Relaxed crystal structures

Ho(OH)2Br (P21/m), relaxed in HSE06+D3:
{"group": "P2_1/m", "cell": {"a": 6.16, "b": 3.621, "c": 6.784, "beta": 106.26}, "sites": [["Ho", "2e", 0.2162, 0.25, 0.3957], ["O", "2e", 0.0451, 0.25, 0.6551], ["O", "2e", 0.6051, 0.25, 0.4148], ["H", "2e", 0.1379, 0.25, 0.7958], ["H", "2e", 0.621, 0.25, 0.2773], ["Br", "2e", 0.7252, 0.25, 0.9311]]}

KTaOCl4 (C2), relaxed in HSE06+D3:
{"group": "C2", "cell": {"a": 12.151, "b": 3.896, "c": 7.17, "beta": 107.98}, "sites": [["K", "2a", 0, 0, 0], ["Ta", "2b", 0, 0.5392, 0.5], ["O", "2b", 0, 0.0043, 0.5], ["Cl", "4c", 0.141, 0.4958, 0.3346], ["Cl", "4c", 0.1467, 0.4958, 0.8089]]}

AlGeTe3 (P-31m), relaxed in HSE06+D3:
{"group": "P-31m", "cell": {"a": 6.828, "c": 6.864}, "sites": [["Al", "2c", "1/3", "2/3", 0], ["Ge", "2e", 0, 0, 0.1722], ["Te", "6k", 0.3639, 0, 0.2558]]}

ThHOCl (R-3m), relaxed in HSE06+D3:
{"group": "R-3m", "cell": {"a": 3.879, "c": 29.653}, "sites": [["Th", "6c", 0, 0, 0.1125], ["O", "6c", 0, 0, 0.1907], ["H", "6c", 0, 0, 0.4394], ["Cl", "6c", 0, 0, 0.2872]]}

ThHOCl (P-3m1), relaxed in HSE06+D3:
{"group": "P-3m1", "cell": {"a": 3.912, "c": 10.037}, "sites": [["Th", "2d", "1/3", "2/3", 0.1737], ["H", "2d", "1/3", "2/3", 0.9415], ["O", "2c", 0, 0, 0.1606], ["Cl", "2d", "1/3", "2/3", 0.6374]]}
